Relaxed point defects in C2ON2 (P63/m)

Each is one defect in a periodic cell, named by the atoms that it adds and removes. Nearby atoms may have rearranged, and its site needn't be the most stable one. Unless it was free, the lattice is the bulk crystal's, which may come from another functional.

F in place of one O atom (C36FN36O17, charge -1), loosely relaxed in HSE06:
90
Lattice="9.0531 0 -5.3424 -4.5266 7.8403 -5.3424 4.5266 7.8403 5.3424" pbc="T T T"
N 5.354 6.176 -9.339
N 5.568 9.359 -9.334
C 5.568 3.681 -6.679
O 6.422 4.565 -6.668
N 3.779 5.208 -6.677
N 3.461 6.286 -6.663
N 6.439 7.673 -6.673
O 0.751 7.809 -6.674
N 7.198 8.505 -6.675
C 0.412 8.991 -6.67
N 3.737 9.521 -6.684
N 2.641 9.778 -6.677
C 7.615 10.828 -6.677
O 6.423 11.127 -6.66
N 7.14 0.221 -4.004
N 9.736 2.605 -3.999
F 7.09 3.329 -4.014
C 0.4 3.884 -4.003
C 9.387 3.87 -4.012
C 8.046 4.285 -4.009
O 2.666 4.562 -4.009
C 1.474 4.861 -4.003
C -1.34 5.567 -3.996
C 7.654 5.627 -4.007
N -2.614 5.889 -3.995
N 6.397 6.011 -3.999
C 0.993 6.227 -4
C 10.014 6.223 -4.02
N 5.33 6.421 -3.999
C -0.391 6.666 -3.998
C 8.643 6.698 -4.013
N 1.9 7.177 -4.004
O -0.729 7.847 -4.003
O 8.336 7.887 -4.014
N 2.666 7.998 -4.007
N 5.634 9.412 -4.013
N 5.294 10.482 -4.016
O 2.651 11.114 -4.014
C 4.924 11.743 -4.017
C 3.5 12.003 -4.018
O 7.186 12.432 -4.003
C 5.992 12.725 -4.01
C 3.18 13.418 -4.021
C 5.507 14.092 -4.012
N 6.404 15.048 -4.006
O 1.888 3.26 -1.351
N 3.481 6.282 -1.363
N 6.446 7.629 -1.373
N 7.183 8.481 -1.358
N 2.642 0.65 -1.322
C 3.557 1.59 -1.322
C 5.89 2.247 -1.332
C 3.079 2.96 -1.328
C 5.573 3.664 -1.333
C 4.152 3.939 -1.324
O 6.43 4.545 -1.349
N 3.791 5.201 -1.344
O 9.813 7.824 -1.341
O 0.78 7.853 -1.342
C 0.429 9.032 -1.342
C 9.468 9.004 -1.342
C 8.084 9.438 -1.349
C -0.954 9.462 -1.338
N 3.73 9.516 -1.349
N 2.646 9.813 -1.346
N 11.691 9.796 -1.338
C 1.375 10.135 -1.344
C 10.414 10.105 -1.336
C 7.602 10.804 -1.347
O 6.409 11.102 -1.344
C 1.058 11.55 -1.342
C -0.366 11.812 -1.339
C 8.671 11.787 -1.344
O 1.909 12.438 -1.341
N -0.737 13.071 -1.332
O 2.609 4.537 1.328
C 1.421 4.847 1.326
N 6.431 5.887 1.325
N 5.339 6.153 1.329
C 8.647 6.683 1.33
N 1.891 7.151 1.326
N 2.685 7.947 1.33
O 8.3 7.862 1.337
N 5.601 9.384 1.321
N 5.286 10.462 1.331
O 2.651 11.104 1.336
C 3.501 11.993 1.342
N 3.442 6.3 4.012
N 6.362 7.706 4.032
N 3.73 9.524 4.008

Cl in place of one O atom (C36ClN36O17, charge +1), loosely relaxed in r2SCAN+rVV10:
90
Lattice="9.0531 0 -5.3424 -4.5266 7.8403 -5.3424 4.5266 7.8403 5.3424" pbc="T T T"
N 2.755 7.922 -9.356
N 5.337 6.126 -9.346
N 5.651 9.449 -9.337
C 5.533 3.668 -6.766
O 6.373 11.115 -6.764
O 6.401 4.547 -6.69
N 3.752 5.205 -6.7
N 3.448 6.294 -6.671
N 6.382 7.69 -6.703
N 7.167 8.505 -6.701
C 7.576 10.826 -6.718
O 0.722 7.777 -6.623
C 0.373 8.958 -6.588
N 3.695 9.467 -6.533
N 2.598 9.746 -6.518
N 9.824 2.677 -3.998
Cl 6.934 3.095 -4.003
C 0.439 3.885 -4.002
C 9.469 3.961 -4.004
C 8.116 4.292 -4.007
O 2.704 4.607 -3.983
C 1.498 4.886 -3.988
C -1.34 5.544 -4.005
C 7.749 5.637 -4.016
N -2.62 5.847 -4.006
N 6.458 5.965 -4.016
C 0.985 6.251 -3.975
N 5.391 6.326 -4.013
C 10.084 6.32 -4.031
C -0.413 6.668 -3.986
C 8.704 6.77 -4.028
N 1.887 7.208 -3.959
O -0.774 7.85 -3.981
O 8.336 7.939 -4.034
N 5.593 9.351 -3.999
N 5.273 10.436 -4.005
O 2.622 11.113 -3.984
C 4.92 11.702 -4.012
C 3.491 11.989 -3.995
O 7.202 12.365 -4.032
C 6.008 12.672 -4.022
C 3.192 13.419 -3.999
C 5.536 14.054 -4.018
N 6.467 14.975 -4.017
N 2.679 8.015 -3.942
N 11.646 9.755 -1.495
C 10.37 10.081 -1.482
O 9.768 7.785 -1.427
C 9.422 8.97 -1.43
C 8.037 9.417 -1.381
C -0.978 9.456 -1.354
C 7.553 10.796 -1.375
C -0.407 11.813 -1.353
C 8.634 11.778 -1.398
N 2.591 0.62 -1.306
C 3.511 1.562 -1.269
C 3.029 2.936 -1.252
C 4.105 3.922 -1.255
O 6.394 4.54 -1.331
N 3.751 5.191 -1.3
N 3.457 6.282 -1.335
N 6.329 7.667 -1.317
O 0.763 7.837 -1.295
N 7.121 8.474 -1.344
C 0.418 9.024 -1.328
N 3.728 9.543 -1.347
N 2.632 9.824 -1.34
C 1.353 10.138 -1.337
O 6.36 11.099 -1.34
C 1.032 11.561 -1.338
O 1.88 12.455 -1.329
N -0.773 13.076 -1.349
C 5.849 2.23 -1.187
O 1.83 3.239 -1.24
C 5.534 3.654 -1.245
O 2.698 4.624 1.331
C 1.518 4.952 1.329
N 6.444 5.905 1.348
N 5.348 6.184 1.35
C 8.676 6.678 1.333
N 1.964 7.259 1.297
O 8.358 7.872 1.33
N 2.781 8.036 1.282
N 5.664 9.381 1.327
N 5.345 10.466 1.333
O 2.683 11.065 1.312
C 3.527 11.967 1.326
N 3.691 9.481 3.86
N 3.451 6.326 3.998
N 6.32 7.66 4.003

Cl in place of one O atom (C36ClN36O17, charge -1, atomic moments summing to 1.3 μB), loosely relaxed in r2SCAN+rVV10:
90
Lattice="9.0531 0 -5.3424 -4.5266 7.8403 -5.3424 4.5266 7.8403 5.3424" pbc="T T T"
N 5.356 6.158 -9.364
N 2.753 7.958 -9.353
N 5.64 9.44 -9.318
C 5.546 3.65 -6.826
O 6.411 4.532 -6.805
N 3.771 5.2 -6.705
N 6.416 7.656 -6.688
N 7.174 8.5 -6.693
C 7.59 10.828 -6.687
O 6.392 11.126 -6.678
N 3.443 6.283 -6.65
O 0.69 7.759 -6.616
C 0.357 8.948 -6.57
N 3.696 9.451 -6.522
N 2.594 9.717 -6.495
C 1.319 10.043 -6.484
N 9.775 2.677 -3.988
Cl 6.832 3.139 -4.003
C 0.424 3.866 -4.021
C 9.42 3.944 -4.002
C 8.057 4.332 -4.01
O 2.703 4.549 -3.998
C 1.504 4.85 -3.999
C -1.323 5.557 -4.022
C 7.697 5.703 -4.02
N -2.6 5.876 -4.023
N 6.427 6.055 -4.015
C 1.018 6.223 -3.98
C 10.057 6.293 -4.037
N 5.335 6.409 -4.011
C -0.374 6.664 -3.99
C 8.683 6.785 -4.034
N 1.925 7.176 -3.964
O -0.718 7.849 -3.977
N 2.685 8.018 -3.95
O 8.375 7.981 -4.044
N 5.661 9.386 -3.993
N 5.278 10.454 -3.996
C 4.918 11.72 -4
C 3.494 12.01 -3.969
O 7.2 12.386 -4.02
C 6.003 12.694 -4.013
C 3.191 13.437 -3.981
C 5.538 14.075 -4.009
N 6.469 15 -4.01
O 2.629 11.129 -3.939
N 11.661 9.744 -1.517
C 10.384 10.065 -1.522
N 3.464 6.273 -1.353
O 9.762 7.782 -1.389
N 7.126 8.464 -1.354
C 9.425 8.969 -1.432
C 8.036 9.413 -1.389
C -0.975 9.456 -1.354
C 7.569 10.791 -1.385
C 8.649 11.773 -1.418
N 2.575 0.632 -1.303
C 3.5 1.566 -1.262
C 3.033 2.948 -1.274
O 1.84 3.265 -1.323
N 3.783 5.188 -1.296
N 6.383 7.604 -1.333
O 0.765 7.837 -1.344
C 0.418 9.023 -1.348
N 3.736 9.513 -1.348
N 2.643 9.81 -1.345
C 1.367 10.131 -1.344
O 6.374 11.103 -1.343
C 1.045 11.552 -1.339
C -0.386 11.817 -1.345
O 1.9 12.444 -1.331
N -0.754 13.08 -1.346
C 5.548 3.634 -1.179
C 4.124 3.917 -1.239
O 6.42 4.509 -1.204
O 2.659 4.588 1.34
C 1.467 4.912 1.33
C 8.679 6.694 1.344
N 1.94 7.219 1.293
O 8.36 7.888 1.342
N 2.744 8.021 1.283
N 5.667 9.364 1.304
N 5.315 10.442 1.311
O 2.663 11.087 1.268
C 3.521 11.976 1.299
N 6.441 5.917 1.365
N 5.341 6.19 1.364
N 3.71 9.473 3.848
N 3.412 6.315 3.993
N 6.297 7.671 4.01

Cl in place of one O atom (C36ClN36O17, atomic moments summing to 0.6 μB), loosely relaxed in r2SCAN+rVV10:
90
Lattice="9.0531 0 -5.3424 -4.5266 7.8403 -5.3424 4.5266 7.8403 5.3424" pbc="T T T"
N 5.355 6.138 -9.36
N 2.77 7.934 -9.347
N 5.642 9.433 -9.327
C 5.536 3.66 -6.818
O 6.398 4.543 -6.796
N 3.753 5.194 -6.698
N 6.406 7.671 -6.701
N 7.178 8.499 -6.698
C 7.578 10.823 -6.687
O 6.379 11.114 -6.678
N 3.458 6.285 -6.648
O 0.714 7.77 -6.614
C 0.37 8.955 -6.57
N 3.693 9.463 -6.527
N 2.595 9.736 -6.499
C 1.32 10.059 -6.487
N 9.804 2.678 -3.99
Cl 6.861 3.121 -4.007
C 0.436 3.87 -4.017
C 9.442 3.943 -4.003
C 8.075 4.32 -4.01
O 2.707 4.57 -3.999
C 1.506 4.86 -3.998
C -1.325 5.547 -4.018
C 7.702 5.687 -4.018
N -2.602 5.86 -4.02
N 6.432 6.042 -4.012
C 1.009 6.229 -3.978
C 10.054 6.301 -4.038
N 5.346 6.405 -4.012
C -0.385 6.66 -3.99
C 8.674 6.777 -4.033
N 1.914 7.184 -3.962
O -0.736 7.842 -3.981
O 8.357 7.97 -4.039
N 5.617 9.371 -3.992
N 5.293 10.454 -3.997
C 4.932 11.719 -4.002
C 3.504 12.001 -3.975
O 7.208 12.395 -4.018
C 6.011 12.696 -4.012
C 3.194 13.428 -3.986
C 5.539 14.076 -4.009
N 6.472 14.998 -4.007
N 2.692 8.004 -3.945
O 2.642 11.119 -3.949
N 11.651 9.751 -1.514
C 10.375 10.074 -1.519
N 3.47 6.278 -1.355
O 9.775 7.783 -1.392
N 7.132 8.459 -1.352
C 9.429 8.968 -1.432
C 8.04 9.409 -1.387
C -0.973 9.456 -1.354
C 7.56 10.785 -1.38
C 8.635 11.768 -1.411
N 2.587 0.624 -1.3
C 3.51 1.561 -1.264
C 3.031 2.94 -1.279
O 1.836 3.244 -1.324
N 3.76 5.186 -1.304
N 6.363 7.63 -1.328
O 0.775 7.844 -1.339
C 0.421 9.026 -1.346
N 3.727 9.536 -1.346
N 2.634 9.827 -1.344
C 1.357 10.144 -1.343
O 6.363 11.087 -1.34
C 1.035 11.565 -1.34
C -0.402 11.814 -1.345
O 1.883 12.462 -1.333
N -0.773 13.075 -1.347
C 5.539 3.648 -1.188
C 4.111 3.919 -1.248
O 6.402 4.53 -1.215
O 2.669 4.61 1.336
C 1.474 4.921 1.329
C 8.677 6.687 1.343
N 1.938 7.225 1.289
O 8.352 7.879 1.342
N 2.759 8.003 1.275
N 5.654 9.365 1.31
N 5.333 10.449 1.317
O 2.679 11.07 1.277
C 3.527 11.967 1.305
N 6.444 5.909 1.36
N 5.348 6.186 1.361
N 3.694 9.475 3.849
N 3.436 6.32 3.993
N 6.303 7.677 4.017

Cl in place of one O atom (C36ClN36O17, charge +1), loosely relaxed in HSE06:
90
Lattice="9.0531 0 -5.3424 -4.5266 7.8403 -5.3424 4.5266 7.8403 5.3424" pbc="T T T"
N 5.357 6.135 -9.352
N 2.743 7.908 -9.341
N 5.631 9.456 -9.341
C 5.535 3.665 -6.757
O 6.397 4.541 -6.682
N 3.763 5.199 -6.697
N 3.467 6.281 -6.666
N 6.393 7.706 -6.694
N 7.177 8.511 -6.694
C 7.59 10.823 -6.711
O 6.392 11.104 -6.749
O 0.724 7.8 -6.645
C 0.374 8.973 -6.604
N 3.673 9.472 -6.535
N 2.587 9.756 -6.526
N 9.816 2.678 -4
Cl 6.942 3.095 -4.002
C 0.431 3.89 -4.001
C 9.458 3.96 -4.003
C 8.111 4.288 -4.005
O 2.685 4.606 -3.985
C 1.486 4.883 -3.99
C -1.334 5.546 -4.006
C 7.748 5.628 -4.012
N -2.61 5.853 -4.009
N 6.459 5.955 -4.007
C 0.983 6.244 -3.984
N 5.401 6.314 -4
C 10.075 6.303 -4.026
C -0.407 6.662 -3.993
C 8.702 6.748 -4.021
N 1.886 7.195 -3.973
O -0.767 7.837 -3.99
O 8.327 7.909 -4.024
N 2.674 7.994 -3.96
N 5.582 9.374 -3.998
N 5.272 10.453 -4.005
O 2.634 11.12 -3.993
C 4.917 11.715 -4.012
C 3.494 11.996 -4
O 7.185 12.382 -4.021
C 5.996 12.682 -4.016
C 3.192 13.417 -4.005
C 5.524 14.057 -4.012
N 6.452 14.977 -4.006
N 11.64 9.755 -1.483
C 10.37 10.085 -1.467
O 9.772 7.806 -1.406
C 9.423 8.984 -1.417
C 8.045 9.425 -1.375
C 7.568 10.798 -1.374
C 8.642 11.774 -1.396
N 2.601 0.632 -1.32
C 3.519 1.571 -1.283
C 3.044 2.94 -1.266
O 1.851 3.239 -1.258
C 5.534 3.657 -1.252
C 4.112 3.923 -1.263
O 6.389 4.54 -1.333
N 3.761 5.188 -1.307
N 3.476 6.273 -1.341
N 6.344 7.685 -1.312
O 0.765 7.851 -1.305
N 7.131 8.485 -1.337
C 0.419 9.031 -1.333
C -0.97 9.458 -1.35
N 3.714 9.541 -1.346
N 2.628 9.824 -1.343
C 1.353 10.138 -1.341
O 6.38 11.098 -1.342
C 1.03 11.552 -1.34
C -0.402 11.808 -1.349
O 1.872 12.445 -1.334
N -0.765 13.068 -1.344
C 5.843 2.24 -1.2
O 2.678 4.615 1.334
C 1.503 4.942 1.332
N 6.447 5.9 1.341
N 5.361 6.182 1.343
C 8.67 6.671 1.334
N 1.952 7.241 1.302
O 8.347 7.856 1.331
N 2.764 8.01 1.286
N 5.642 9.393 1.329
N 5.331 10.472 1.334
O 2.689 11.078 1.317
C 3.527 11.976 1.328
N 3.672 9.467 3.872
N 3.464 6.31 4.001
N 6.334 7.68 3.992

Cl in place of one O atom (C36ClN36O17, atomic moments summing to 0.6 μB), loosely relaxed in HSE06:
90
Lattice="9.0531 0 -5.3424 -4.5266 7.8403 -5.3424 4.5266 7.8403 5.3424" pbc="T T T"
N 5.374 6.147 -9.365
N 2.757 7.92 -9.341
N 5.626 9.443 -9.331
C 5.535 3.654 -6.811
O 6.391 4.534 -6.793
N 3.763 5.189 -6.698
N 6.411 7.693 -6.701
N 7.182 8.508 -6.699
C 7.591 10.823 -6.686
O 6.397 11.111 -6.675
N 3.475 6.272 -6.649
O 0.714 7.791 -6.628
C 0.368 8.969 -6.577
N 3.672 9.463 -6.528
N 2.585 9.74 -6.501
C 1.314 10.066 -6.498
N 9.8 2.683 -3.994
Cl 6.877 3.13 -3.999
C 0.431 3.876 -4.014
C 9.43 3.941 -4.003
C 8.07 4.311 -4.005
O 2.691 4.572 -3.998
C 1.496 4.861 -3.998
C -1.32 5.547 -4.02
C 7.701 5.671 -4.015
N -2.594 5.864 -4.022
N 6.442 6.043 -4.009
C 1.005 6.225 -3.983
C 10.046 6.287 -4.033
N 5.364 6.405 -4.009
C -0.383 6.653 -3.996
C 8.673 6.757 -4.03
N 1.91 7.174 -3.969
O -0.731 7.83 -3.985
O 8.358 7.943 -4.034
N 2.686 7.984 -3.954
N 5.606 9.389 -3.993
N 5.29 10.465 -3.997
O 2.654 11.126 -3.955
C 4.931 11.727 -4.001
C 3.509 12.007 -3.98
O 7.193 12.403 -4.014
C 6.002 12.701 -4.01
C 3.198 13.425 -3.988
C 5.531 14.075 -4.006
N 6.459 14.998 -4.002
N 11.643 9.747 -1.508
C 10.372 10.075 -1.509
N 3.487 6.269 -1.355
O 9.777 7.8 -1.38
C 9.429 8.977 -1.424
C 8.048 9.415 -1.383
C -0.968 9.46 -1.354
C 7.571 10.786 -1.379
C 8.64 11.765 -1.412
N 2.595 0.637 -1.306
C 3.516 1.571 -1.27
C 3.041 2.943 -1.281
O 1.853 3.245 -1.332
C 4.114 3.919 -1.25
N 3.769 5.184 -1.307
N 6.371 7.652 -1.318
O 0.772 7.855 -1.342
N 7.14 8.469 -1.345
C 0.419 9.033 -1.346
N 3.71 9.531 -1.345
N 2.627 9.824 -1.344
C 1.354 10.142 -1.345
O 6.38 11.085 -1.341
C 1.033 11.556 -1.342
C -0.396 11.809 -1.345
O 1.876 12.45 -1.336
N -0.764 13.067 -1.344
C 5.534 3.646 -1.195
O 6.392 4.524 -1.217
O 2.653 4.613 1.336
C 1.462 4.914 1.328
C 8.676 6.679 1.341
N 1.927 7.209 1.295
O 8.346 7.863 1.34
N 2.744 7.977 1.278
N 5.636 9.379 1.315
N 5.324 10.457 1.321
O 2.688 11.081 1.281
C 3.531 11.975 1.308
N 6.452 5.907 1.358
N 5.366 6.188 1.358
N 3.676 9.465 3.857
N 3.453 6.306 3.996
N 6.315 7.697 4.011

As in place of one C atom (AsC35N36O18, charge +1), loosely relaxed in r2SCAN+rVV10:
90
Lattice="9.0531 0 -5.3424 -4.5266 7.8403 -5.3424 4.5266 7.8403 5.3424" pbc="T T T"
N 2.693 7.987 -9.379
N 5.29 6.18 -9.346
O 6.405 11.15 -6.759
N 3.79 5.369 -6.672
N 3.488 6.458 -6.703
O 0.648 7.658 -6.706
N 6.389 7.747 -6.713
N 7.192 8.544 -6.723
C 0.287 8.835 -6.704
C 7.61 10.862 -6.738
C 5.565 3.804 -6.576
N 3.617 9.433 -6.585
N 2.514 9.674 -6.615
O 6.438 4.673 -6.492
N -3.341 9.311 -4.195
N 10.011 2.574 -4.125
N 5.322 6.14 -4.134
O 8.436 7.904 -4.141
C 4.953 11.699 -4.055
C 3.515 11.952 -4.053
C 6.024 12.693 -4.057
C 3.193 13.375 -4.077
C 5.524 14.064 -4.077
N 6.431 15.017 -4.059
C 9.602 3.826 -3.959
C 0.358 3.896 -4.028
O 2.635 4.589 -4.008
C 1.433 4.879 -4.016
C -1.393 5.575 -3.995
N -2.67 5.891 -3.998
C 0.938 6.25 -4.002
C -0.453 6.688 -4.011
N 1.858 7.188 -3.991
O -0.796 7.875 -4.027
N 2.683 7.963 -3.976
N 5.643 9.353 -4.024
N 5.326 10.439 -4.039
O 2.665 11.057 -4.044
O 7.224 12.407 -4.049
O 7.313 3.149 -3.824
C 8.866 6.812 -3.832
C 8.208 3.951 -3.642
N 6.247 5.934 -3.55
As 7.953 5.6 -2.497
N 2.5 0.486 -1.423
C 3.421 1.429 -1.402
C 2.925 2.798 -1.406
O 1.73 3.105 -1.399
C 3.999 3.783 -1.402
N 3.656 5.056 -1.414
N 3.366 6.148 -1.429
O 0.803 7.885 -1.372
O 9.733 7.934 -1.422
C 0.449 9.067 -1.381
C -0.949 9.492 -1.387
N 3.765 9.612 -1.407
N 2.666 9.879 -1.393
C 1.386 10.183 -1.381
O 6.377 11.285 -1.359
C 1.059 11.603 -1.374
C -0.378 11.858 -1.383
O 1.908 12.499 -1.365
N -0.768 13.113 -1.385
C 5.752 2.118 -1.315
C 5.406 3.514 -1.331
O 6.254 4.439 -1.276
N 6.366 7.809 -1.311
N 7.116 8.66 -1.314
C 9.417 9.13 -1.344
C 8.033 9.594 -1.322
N 11.649 9.854 -1.319
C 10.382 10.213 -1.279
C 7.569 10.98 -1.331
C 8.664 11.941 -1.302
N 2.851 8.018 1.119
O 2.771 4.566 1.197
N 2.111 7.167 1.187
C 1.582 4.864 1.322
N 6.441 5.85 1.274
N 5.349 6.143 1.281
C 1.148 6.268 1.337
C 8.656 6.655 1.268
O 8.303 7.838 1.263
N 5.568 9.388 1.277
N 5.253 10.474 1.295
C 3.449 11.991 1.345
O 2.594 11.099 1.367
N 6.205 7.551 3.902
N 3.397 6.345 3.951
N 3.669 9.501 3.984

As in place of one C atom (AsC35N36O18, charge -1), loosely relaxed in r2SCAN+rVV10:
90
Lattice="9.0531 0 -5.3424 -4.5266 7.8403 -5.3424 4.5266 7.8403 5.3424" pbc="T T T"
N 5.073 6.263 -9.28
N 2.657 8.041 -9.329
N 5.521 9.314 -9.298
O 6.358 4.635 -6.71
N 3.673 5.18 -6.688
N 3.309 6.251 -6.743
O 0.627 7.739 -6.724
C 0.322 8.938 -6.743
N 2.565 9.69 -6.669
C 5.535 3.722 -6.635
N 3.663 9.43 -6.609
C 7.721 10.756 -6.642
O 6.52 11.049 -6.611
N 7.324 8.432 -6.475
N 6.597 7.578 -6.293
N 4.489 6.848 -4.11
N 1.528 7.272 -4.059
N 2.152 8.215 -4.084
O 2.697 11.056 -4.051
C 3.537 11.959 -4.056
C 3.202 13.375 -4.071
N 10.116 2.611 -3.963
C 0.133 3.91 -4.027
C 9.786 3.887 -3.959
O 2.392 4.638 -4.037
C 1.191 4.916 -4.031
C -1.638 5.571 -3.993
N 4.848 5.799 -4.021
N -2.907 5.905 -3.962
C 0.678 6.271 -4.032
C -0.713 6.691 -4.005
C 9.214 6.928 -3.951
O -1.062 7.877 -3.995
O 9.104 8.164 -3.964
N 5.83 9.428 -3.988
N 5.391 10.47 -4.016
C 4.973 11.716 -4.038
O 7.23 12.441 -4.009
C 6.028 12.723 -4.026
C 5.524 14.086 -4.028
N 6.42 15.048 -4.007
O 7.542 3.104 -3.936
C 8.323 4.069 -3.936
As 7.646 5.857 -3.904
N 6.534 7.539 -1.577
N 3.836 9.392 -1.455
N 2.535 0.638 -1.394
C 3.466 1.565 -1.418
C 5.818 2.181 -1.388
C 3.006 2.95 -1.425
O 1.814 3.269 -1.42
C 5.534 3.616 -1.363
C 4.105 3.904 -1.423
O 0.902 7.792 -1.391
N 7.229 8.423 -1.408
C 0.55 8.973 -1.354
N 2.764 9.755 -1.43
C 1.495 10.089 -1.395
C 1.167 11.506 -1.374
O 2.015 12.408 -1.404
O 6.401 4.485 -1.272
N 3.772 5.172 -1.341
N 3.509 6.27 -1.267
C -0.837 9.394 -1.279
C 8.103 9.405 -1.28
N 11.7 9.859 -1.281
C 7.573 10.755 -1.278
O 6.364 11.022 -1.319
C -0.265 11.755 -1.325
C 8.615 11.779 -1.274
N -0.65 13.01 -1.332
O 9.891 7.844 -1.202
C 9.508 9.016 -1.234
C 10.419 10.154 -1.234
O 3.015 4.459 1.329
N 6.455 5.858 1.266
N 5.379 6.205 1.264
C 8.654 6.658 1.298
O 8.286 7.836 1.314
N 3.016 8.103 1.348
N 5.538 9.469 1.279
N 5.089 10.506 1.299
O 2.376 11.092 1.33
C 3.223 11.99 1.332
C 1.823 4.835 1.361
C 1.469 6.241 1.372
N 2.456 7.111 1.356
N 3.522 6.245 4.008
N 6.262 7.679 3.979
N 3.734 9.554 4.015

As in place of one C atom (AsC35N36O18, atomic moments summing to 0.5 μB), loosely relaxed in r2SCAN+rVV10:
90
Lattice="9.0531 0 -5.3424 -4.5266 7.8403 -5.3424 4.5266 7.8403 5.3424" pbc="T T T"
N 5.548 9.286 -9.35
N 5.083 6.182 -9.303
N 2.743 8.015 -9.34
N 3.74 5.171 -6.651
N 3.374 6.237 -6.734
O 0.724 7.766 -6.728
C 0.404 8.958 -6.742
N 2.636 9.727 -6.652
C 7.655 10.782 -6.677
O 6.459 11.09 -6.674
N 6.423 7.658 -6.56
N 7.211 8.471 -6.611
N 3.726 9.435 -6.58
C 5.58 3.688 -6.549
O 6.421 4.595 -6.537
N 4.443 7.386 -4.147
N 10.075 2.579 -4.007
C 0.19 3.87 -4.014
C 9.697 3.853 -3.993
C 8.256 3.985 -3.955
O 2.428 4.67 -4.035
C 1.218 4.909 -4.024
C -1.632 5.478 -3.975
N -2.908 5.792 -3.965
C 0.663 6.246 -4.027
N 4.608 6.295 -3.996
C -0.738 6.621 -4.005
C 9.078 6.888 -3.96
N 1.462 7.285 -4.041
O -1.116 7.797 -4.012
O 8.895 8.106 -3.962
N 1.996 8.281 -4.048
N 6.063 9.516 -3.988
N 5.504 10.499 -4
O 2.767 11.047 -4.046
C 5.039 11.727 -4.008
C 3.605 11.953 -4.033
O 7.291 12.459 -4.001
C 6.088 12.74 -4.005
C 3.258 13.369 -4.04
C 5.571 14.097 -4.007
N 6.471 15.055 -4.002
O 7.478 3.032 -3.947
As 7.47 5.775 -3.924
N 3.776 9.41 -1.467
N 2.623 0.631 -1.406
C 3.545 1.57 -1.413
C 5.889 2.218 -1.383
C 3.07 2.947 -1.409
O 1.876 3.257 -1.391
C 5.591 3.644 -1.393
C 4.16 3.917 -1.419
O 6.457 4.527 -1.379
N 3.802 5.18 -1.362
N 6.471 7.606 -1.435
O 0.789 7.763 -1.355
N 2.688 9.721 -1.426
C 1.418 10.057 -1.384
C 1.117 11.483 -1.365
O 1.979 12.368 -1.374
N 3.477 6.262 -1.303
O 9.906 7.805 -1.255
N 7.239 8.433 -1.336
C 0.464 8.954 -1.346
C -0.921 9.408 -1.314
C 8.133 9.392 -1.261
N 11.731 9.813 -1.271
C 7.616 10.753 -1.262
O 6.413 11.026 -1.303
C -0.314 11.756 -1.335
N -0.667 13.023 -1.348
C 9.534 8.981 -1.241
C 10.451 10.114 -1.207
C 8.668 11.761 -1.238
O 2.902 4.499 1.311
C 1.708 4.84 1.338
N 6.506 5.83 1.292
N 5.416 6.131 1.287
C 8.701 6.662 1.318
N 2.322 7.122 1.333
O 8.327 7.839 1.316
N 3.006 8.024 1.323
N 5.592 9.428 1.285
N 5.161 10.473 1.308
C 1.33 6.247 1.355
O 2.449 10.993 1.375
C 3.273 11.914 1.359
N 6.355 7.667 3.948
N 3.548 6.27 3.989
N 3.767 9.52 4.002

As in place of one C atom (AsC35N36O18, charge +1), loosely relaxed in HSE06:
90
Lattice="9.0531 0 -5.3424 -4.5266 7.8403 -5.3424 4.5266 7.8403 5.3424" pbc="T T T"
N 2.667 7.981 -9.373
N 5.309 6.167 -9.344
N 3.794 5.348 -6.675
N 3.49 6.427 -6.706
O 0.661 7.691 -6.717
N 6.394 7.747 -6.687
N 7.194 8.534 -6.699
C 0.293 8.859 -6.716
C 7.612 10.84 -6.717
O 6.413 11.127 -6.735
C 5.566 3.796 -6.582
N 3.597 9.451 -6.585
N 2.504 9.696 -6.619
O 6.432 4.664 -6.499
N -3.342 9.328 -4.191
N 10.009 2.582 -4.127
N 5.332 6.172 -4.144
O 8.441 7.882 -4.128
C 3.185 13.38 -4.067
C 5.506 14.066 -4.068
C 9.61 3.834 -3.972
C 0.366 3.899 -4.03
O 2.624 4.602 -4.022
C 1.426 4.887 -4.023
C -1.384 5.571 -3.997
N -2.658 5.884 -3.998
C 0.939 6.251 -4.007
C -0.447 6.679 -4.007
N 1.854 7.19 -4.001
O -0.793 7.857 -4.018
N 2.665 7.966 -3.992
N 5.627 9.377 -4.013
N 5.311 10.454 -4.027
O 2.663 11.076 -4.039
C 4.938 11.711 -4.043
C 3.509 11.966 -4.043
O 7.195 12.416 -4.027
C 6.002 12.701 -4.042
N 6.411 15.016 -4.048
O 7.337 3.157 -3.81
C 8.873 6.795 -3.825
C 8.225 3.961 -3.636
N 6.242 5.964 -3.557
As 7.976 5.593 -2.512
N 3.369 6.144 -1.458
N 2.519 0.496 -1.439
C 3.433 1.441 -1.418
C 2.936 2.8 -1.43
O 1.745 3.101 -1.427
C 5.398 3.529 -1.362
C 3.995 3.79 -1.43
N 3.646 5.058 -1.446
O 0.793 7.874 -1.36
O 9.746 7.946 -1.433
C 0.441 9.05 -1.369
C 9.426 9.134 -1.352
C -0.947 9.478 -1.367
N 3.737 9.586 -1.39
N 2.647 9.856 -1.381
C 1.371 10.162 -1.374
O 6.394 11.264 -1.35
C 1.048 11.576 -1.365
C -0.382 11.831 -1.364
O 1.892 12.467 -1.362
N -0.764 13.085 -1.362
C 5.747 2.14 -1.326
O 6.233 4.454 -1.322
N 6.344 7.861 -1.295
N 7.127 8.669 -1.311
C 8.05 9.591 -1.325
N 11.65 9.855 -1.32
C 10.385 10.213 -1.283
C 7.583 10.968 -1.331
C 8.671 11.924 -1.306
N 2.869 7.99 1.117
O 2.766 4.575 1.192
N 2.11 7.17 1.183
C 1.583 4.869 1.31
N 6.436 5.855 1.28
N 5.353 6.146 1.277
C 1.153 6.268 1.325
C 8.646 6.651 1.277
O 8.292 7.827 1.27
N 5.572 9.403 1.287
N 5.261 10.481 1.3
C 3.466 11.997 1.341
O 2.62 11.105 1.358
N 6.23 7.568 3.891
N 3.418 6.313 3.976
N 3.66 9.502 3.985
